Relaxed surfaces of W3Co3C (Fd-3m)

Miller indices refer to the conventional cell with roughly a = 11.0 Å. A slab's termination, or an adsorbate's site, needn't be the most stable one. Unless it was free, the lattice is the bulk crystal's, which may come from another functional.

A (111) slab (8 C, 24 Co and 24 W atoms, net moment 41.7 μB), relaxed in r2SCAN with the first 28 atoms held:
56
Lattice="7.8008 0 0 -3.9004 6.7557 0 0 0 26.082" pbc="T T F"
C 1.95 1.013 6.368
C -0.098 4.56 6.368
C 3.998 4.56 6.368
Co 5.851 1.126 6.491
W 0.536 2.561 6.459
W 3.364 2.561 6.459
W 1.95 5.011 6.459
W -1.95 3.936 7.11
W -3.417 6.477 7.11
W -0.483 6.477 7.11
Co -0.737 1.826 8.435
Co 4.637 1.826 8.435
Co 1.95 6.481 8.435
W 1.95 1.63 8.638
W 0.437 4.252 8.638
W 3.464 4.252 8.638
Co -1.95 5.63 9.08
Co 0 0 9.786
Co 3.9 0 9.786
Co -1.95 3.378 9.786
C 1.95 3.378 9.786
Co 5.851 1.126 10.522
W 0.386 2.475 10.897
W 3.515 2.475 10.897
W 1.95 5.184 10.897
Co 1.95 0.318 11.093
Co -0.699 4.908 11.093
Co 4.6 4.908 11.093
W 4.306 0.234 12.501
W 7.396 0.234 12.501
W 5.851 2.91 12.501
C 0.007 2.256 12.96
C 3.894 2.256 12.96
Co -1.95 5.63 12.957
C 1.95 5.622 12.96
W 1.95 1.6 13.431
W 0.411 4.267 13.431
W 3.49 4.267 13.431
Co -1.95 4.199 14.856
Co -3.19 6.345 14.856
Co -0.711 6.345 14.856
W -0.446 1.994 15.018
W 4.347 1.994 15.018
W 1.95 6.145 15.018
Co 1.95 3.378 15.49
Co 1.95 1.15 16.214
Co 0.02 4.492 16.214
Co 3.88 4.492 16.214
C 5.851 1.126 16.271
Co -1.95 5.63 17
W 4.237 0.195 17.112
W 7.464 0.195 17.112
W 5.851 2.989 17.112
Co 0.662 2.634 17.534
Co 3.238 2.634 17.534
Co 1.95 4.865 17.534

A (111) slab (8 C, 24 Co and 24 W atoms, net moment 41.3 μB), relaxed in r2SCAN with the first 28 atoms held:
56
Lattice="7.8008 0 0 -3.9004 6.7557 0 0 0 26.082" pbc="T T F"
Co 0.659 2.633 6.042
Co 3.241 2.633 6.042
Co 1.95 4.868 6.042
W 4.246 0.199 6.461
W 7.455 0.199 6.461
W 5.851 2.979 6.461
Co -1.95 5.63 6.56
C 5.851 1.126 7.327
Co 1.95 1.148 7.351
Co 0.019 4.493 7.351
Co 3.881 4.493 7.351
Co 1.95 3.378 8.085
W -0.433 2.002 8.554
W 4.334 2.002 8.554
W 1.95 6.13 8.554
Co -1.95 4.199 8.711
Co -3.189 6.345 8.711
Co -0.711 6.345 8.711
W 1.95 1.571 10.13
W 0.386 4.281 10.13
W 3.515 4.281 10.13
C 0 2.252 10.611
C 3.9 2.252 10.611
Co -1.95 5.63 10.611
C 1.95 5.63 10.611
W 4.286 0.223 11.093
W 7.415 0.223 11.093
W 5.851 2.932 11.093
Co 1.95 0.315 12.483
Co -0.703 4.909 12.483
Co 4.603 4.909 12.483
W 0.372 2.467 12.673
W 3.528 2.467 12.673
W 1.95 5.2 12.673
Co 5.851 1.126 13.045
C 1.95 3.378 13.744
Co -1.95 3.379 13.838
Co -3.899 6.755 13.838
Co -0.001 6.755 13.838
Co -1.95 5.63 14.494
W 1.95 1.642 14.937
W 0.447 4.246 14.937
W 3.453 4.246 14.937
Co -0.738 1.826 15.149
Co 4.638 1.826 15.149
Co 1.95 6.481 15.149
W -1.95 3.943 16.472
W -3.411 6.473 16.472
W -0.489 6.473 16.472
Co 5.851 1.126 17.091
W 0.539 2.563 17.119
W 3.361 2.563 17.119
W 1.95 5.007 17.119
C 1.95 1.014 17.209
C -0.097 4.56 17.209
C 3.997 4.56 17.209

A (111) slab with N added as an adsorbate (8 C, 24 Co, 1 N and 24 W atoms, net moment 40.8 μB), relaxed in r2SCAN with the first 28 atoms held:
57
Lattice="7.8008 0 0 -3.9004 6.7557 0 0 0 26.082" pbc="T T F"
C 1.95 1.013 6.368
C -0.098 4.56 6.368
C 3.998 4.56 6.368
Co 5.851 1.126 6.491
W 0.536 2.561 6.459
W 3.364 2.561 6.459
W 1.95 5.011 6.459
W -1.95 3.936 7.11
W -3.417 6.477 7.11
W -0.483 6.477 7.11
Co -0.737 1.826 8.435
Co 4.637 1.826 8.435
Co 1.95 6.481 8.435
W 1.95 1.63 8.638
W 0.437 4.252 8.638
W 3.464 4.252 8.638
Co -1.95 5.63 9.08
Co 0 0 9.786
Co 3.9 0 9.786
Co -1.95 3.378 9.786
C 1.95 3.378 9.786
Co 5.851 1.126 10.522
W 0.386 2.475 10.897
W 3.515 2.475 10.897
W 1.95 5.184 10.897
Co 1.95 0.318 11.093
Co -0.699 4.908 11.093
Co 4.6 4.908 11.093
W 4.291 0.226 12.485
W 7.409 0.229 12.492
W 5.853 2.924 12.492
C 0.02 2.263 12.95
C 3.904 2.256 12.967
Co -1.951 5.629 12.963
C 1.955 5.631 12.967
W 1.962 1.58 13.441
W 0.399 4.287 13.441
W 3.513 4.28 13.455
Co -1.946 4.197 14.852
Co -3.189 6.35 14.852
Co -0.694 6.355 14.852
W -0.422 2.008 14.989
W 4.302 2.03 15.041
W 1.959 6.089 15.041
Co 1.95 3.378 15.481
Co 1.883 1.128 16.223
C 5.848 1.124 16.181
Co -0.031 4.444 16.223
Co 3.952 4.534 16.236
W 4.21 0.179 17.036
Co -1.96 5.624 16.992
W 7.42 0.365 17.276
W 5.976 2.865 17.276
Co 3.329 2.642 17.398
Co 2.003 4.94 17.398
Co 0.87 2.754 17.636
N -0.641 1.882 18.466

A (111) slab with O added as an adsorbate (8 C, 24 Co, 1 O and 24 W atoms, net moment 40.6 μB), relaxed in r2SCAN with the first 28 atoms held:
57
Lattice="7.8008 0 0 -3.9004 6.7557 0 0 0 26.082" pbc="T T F"
C 1.95 1.013 6.368
C -0.098 4.56 6.368
C 3.998 4.56 6.368
Co 5.851 1.126 6.491
W 0.536 2.561 6.459
W 3.364 2.561 6.459
W 1.95 5.011 6.459
W -1.95 3.936 7.11
W -3.417 6.477 7.11
W -0.483 6.477 7.11
Co -0.737 1.826 8.435
Co 4.637 1.826 8.435
Co 1.95 6.481 8.435
W 1.95 1.63 8.638
W 0.437 4.252 8.638
W 3.464 4.252 8.638
Co -1.95 5.63 9.08
Co 0 0 9.786
Co 3.9 0 9.786
Co -1.95 3.378 9.786
C 1.95 3.378 9.786
Co 5.851 1.126 10.522
W 0.386 2.475 10.897
W 3.515 2.475 10.897
W 1.95 5.184 10.897
Co 1.95 0.318 11.093
Co -0.699 4.908 11.093
Co 4.6 4.908 11.093
W 4.293 0.227 12.481
W 7.405 0.231 12.491
W 5.853 2.919 12.491
C 0.016 2.261 12.955
C 3.907 2.253 12.972
Co -1.946 5.632 12.956
C 1.954 5.635 12.972
W 1.961 1.593 13.436
W 0.41 4.28 13.436
W 3.507 4.277 13.446
Co -1.937 4.208 14.846
Co -3.175 6.352 14.846
Co -0.687 6.359 14.849
W -0.432 2.003 14.998
W 4.309 2.041 15.054
W 1.972 6.089 15.054
Co 1.952 3.379 15.479
Co 1.893 1.13 16.224
C 5.825 1.111 16.202
Co -0.025 4.453 16.224
Co 3.956 4.536 16.223
W 4.197 0.171 17.042
Co -1.968 5.619 16.989
W 7.443 0.324 17.216
W 5.952 2.906 17.216
Co 3.324 2.642 17.4
Co 2 4.935 17.4
Co 0.839 2.736 17.623
O -0.713 1.84 18.491
